Relaxed structures: P-3m1 TiTe2(0001) on P21/c MoO2(10-1)

9 cells of TiTe2(0001) on 4 of MoO2(10-1), with [2-1-10] along [101]; the film is strained by −1.0% and −1.8% in the plane and +1.7% along its normal. The learned potential PET-MAD placed the film on the substrate, for up to three pairs of terminations. DFT then relaxed up to 6 Å on each side of the interface, with the rest of the substrate held and the rest of the film rigid, and the same atoms of each slab alone.

The interface (40 Mo, 80 O, 36 Te and 18 Ti atoms), relaxed in r2SCAN+rVV10:
174
Lattice="0 11.1374 0 -9.7303 -5.5687 0 0 0 40.32" pbc="T T F"
O -7.228 -1.689 7.408
O -7.228 3.88 7.408
O -2.363 3.88 7.408
O -2.363 9.448 7.408
O -6.726 1.195 7.707
O -1.861 1.195 7.707
O -6.726 6.764 7.707
O -1.861 6.764 7.707
Mo -7.285 -0.331 8.727
Mo -2.42 -0.331 8.727
Mo -7.285 5.237 8.727
Mo -2.42 5.237 8.727
Mo -7.229 -2.923 8.873
Mo -7.229 2.646 8.873
Mo -2.364 2.646 8.873
Mo -2.364 8.215 8.873
O -8.385 -4.403 9.6
O -8.385 1.166 9.6
O -3.52 1.166 9.6
O -3.52 6.735 9.6
O -8.429 -1.586 9.763
O -3.564 -1.586 9.763
O -8.429 3.983 9.763
O -3.564 3.983 9.763
O -5.944 -0.245 10.024
O -1.079 -0.244 10.024
O -5.944 5.324 10.024
O -1.079 5.324 10.024
O -5.864 -2.936 10.149
O -5.864 2.633 10.149
O -0.999 2.633 10.149
O -0.999 8.202 10.149
Mo -9.72 -4.528 11.134
Mo -9.72 1.041 11.134
Mo -4.855 1.041 11.134
Mo -4.855 6.609 11.134
Mo -4.906 -1.433 11.255
Mo -4.906 4.136 11.255
Mo -0.041 4.136 11.255
Mo -0.041 9.704 11.255
O -8.761 -3.008 12.114
O -8.761 2.561 12.114
O -3.896 2.561 12.114
O -3.896 8.13 12.114
O -8.648 -0.145 12.273
O -3.783 -0.145 12.273
O -8.648 5.424 12.273
O -3.783 5.424 12.273
O -6.242 1.197 12.452
O -1.377 1.197 12.452
O -6.242 6.765 12.452
O -1.377 6.765 12.452
O -6.33 -1.52 12.611
O -6.33 4.048 12.611
O -1.464 4.048 12.611
O -1.464 9.617 12.611
Mo -7.336 -3.097 13.513
Mo -7.336 2.472 13.513
Mo -2.471 2.472 13.513
Mo -2.471 8.04 13.513
Mo -7.26 0.005 13.677
Mo -2.395 0.005 13.677
Mo -7.26 5.574 13.677
Mo -2.395 5.574 13.677
O -8.293 -1.57 14.561
O -3.428 -1.58 14.573
O -8.284 3.99 14.564
O -3.419 3.999 14.552
O -8.404 -4.282 14.698
O -8.374 1.284 14.694
O -3.518 1.283 14.678
O -3.531 6.856 14.72
O -5.988 -2.941 14.934
O -5.951 2.647 14.917
O -1.115 2.638 14.941
O -1.093 8.207 14.896
O -5.849 -0.079 15.078
O -1.005 -0.082 15.103
O -5.865 5.479 15.109
O -0.978 5.479 15.069
Mo -9.704 3.897 15.936
Mo -9.703 -1.65 15.965
Mo -4.858 -1.671 15.963
Mo -9.723 1.445 16.023
Mo -4.832 1.461 16.025
Mo -4.812 3.922 15.953
Mo -0.012 1.457 16.07
Mo -4.897 7.013 16.085
O -3.831 -0.162 16.966
O -8.718 -0.092 17.043
O -8.719 5.406 16.976
O -8.583 -2.832 17.099
O -8.629 2.694 17.148
O -3.682 2.745 17.076
O -3.87 5.473 17.072
O -3.795 8.27 17.189
O -6.148 -1.473 17.511
O -6.133 1.32 17.527
O -6.124 4.032 17.521
O -1.27 4.111 17.502
O -1.314 6.898 17.502
O -1.269 9.595 17.503
O -1.321 1.317 17.674
O -6.215 6.884 17.689
Mo -2.531 -0.18 18.32
Mo -7.304 -0.052 18.313
Mo -7.416 5.377 18.321
Mo -2.437 5.514 18.328
Mo -7.26 2.679 18.404
Mo -2.401 8.257 18.416
Mo -7.364 -2.768 18.529
Mo -2.467 2.81 18.524
O -8.185 -4.294 19.309
O -3.308 1.293 19.292
O -2.519 -1.365 19.723
O -7.488 1.262 19.715
O -7.443 4.183 19.717
O -2.594 6.836 19.733
O -7.307 -1.439 19.762
O -2.384 4.124 19.774
Te -3.442 1.213 22.638
Te -6.659 3.056 22.647
Te -0.176 3.076 22.587
Te -3.452 4.939 22.641
Te -6.657 6.79 22.608
Te -0.173 6.785 22.593
Te -3.449 8.641 22.635
Te -0.176 10.496 22.584
Te -6.654 -0.614 22.668
Ti -7.748 -2.481 24.341
Ti -1.263 1.225 24.329
Ti -7.749 4.935 24.336
Ti -1.272 4.941 24.324
Ti -1.269 8.647 24.323
Ti -4.502 -0.636 24.39
Ti -7.757 1.226 24.376
Ti -4.507 3.08 24.382
Ti -4.508 6.796 24.379
Te -8.834 -4.339 26.054
Te -5.602 -2.486 26.096
Te -8.848 -0.634 26.07
Te -2.325 -0.627 26.071
Te -5.593 1.231 26.106
Te -8.846 3.097 26.067
Te -2.329 3.085 26.067
Te -5.603 4.944 26.088
Te -2.335 6.798 26.067
Te -6.68 -0.616 29.37
Te -3.437 1.24 29.37
Te -6.68 3.096 29.37
Te -0.194 3.096 29.37
Te -3.437 4.953 29.37
Te -6.68 6.809 29.37
Te -0.194 6.809 29.37
Te -3.437 8.665 29.37
Te -0.194 10.521 29.37
Ti -7.766 -2.485 31.097
Ti -4.523 -0.629 31.097
Ti -7.766 1.228 31.097
Ti -1.28 1.228 31.097
Ti -4.523 3.084 31.097
Ti -7.766 4.94 31.097
Ti -1.28 4.94 31.097
Ti -4.523 6.796 31.097
Ti -1.28 8.653 31.097
Te -8.853 -4.332 32.833
Te -5.61 -2.475 32.833
Te -8.853 -0.619 32.833
Te -2.366 -0.619 32.833
Te -5.61 1.237 32.833
Te -8.853 3.093 32.833
Te -2.366 3.093 32.833
Te -5.61 4.949 32.833
Te -2.366 6.806 32.833

The strained slab of P-3m1 TiTe2(0001) alone (36 Te and 18 Ti atoms), relaxed in r2SCAN+rVV10:
54
Lattice="0 11.1374 0 -9.7303 -5.5687 0 0 0 24" pbc="T T F"
Te -6.758 -0.794 6.906
Te -3.515 1.062 6.906
Te -6.758 2.919 6.906
Te -0.271 2.92 6.907
Te -3.514 4.775 6.906
Te -6.758 6.631 6.906
Te -0.271 6.632 6.906
Te -3.514 8.487 6.906
Te -0.271 10.344 6.907
Ti -7.837 -2.64 8.642
Ti -4.594 -0.785 8.642
Ti -7.837 1.072 8.642
Ti -1.35 1.071 8.642
Ti -4.594 2.928 8.643
Ti -7.837 4.785 8.642
Ti -1.35 4.784 8.643
Ti -4.593 6.64 8.642
Ti -1.35 8.496 8.643
Te -8.92 -4.492 10.359
Te -5.677 -2.635 10.359
Te -8.921 -0.78 10.359
Te -2.434 -0.78 10.359
Te -5.677 1.077 10.359
Te -8.92 2.932 10.359
Te -2.434 2.933 10.359
Te -5.677 4.789 10.359
Te -2.434 6.645 10.36
Te -6.763 -0.774 13.603
Te -3.52 1.082 13.603
Te -6.763 2.938 13.603
Te -0.277 2.938 13.603
Te -3.52 4.794 13.603
Te -6.763 6.651 13.603
Te -0.277 6.651 13.603
Te -3.52 8.507 13.603
Te -0.277 10.363 13.603
Ti -7.849 -2.643 15.33
Ti -4.606 -0.787 15.33
Ti -7.849 1.07 15.33
Ti -1.362 1.069 15.33
Ti -4.606 2.926 15.33
Ti -7.849 4.782 15.33
Ti -1.362 4.782 15.33
Ti -4.606 6.638 15.33
Ti -1.362 8.494 15.33
Te -8.936 -4.49 17.066
Te -5.693 -2.634 17.066
Te -8.936 -0.777 17.066
Te -2.449 -0.777 17.066
Te -5.693 1.079 17.066
Te -8.936 2.935 17.066
Te -2.449 2.935 17.066
Te -5.693 4.791 17.066
Te -2.449 6.647 17.066
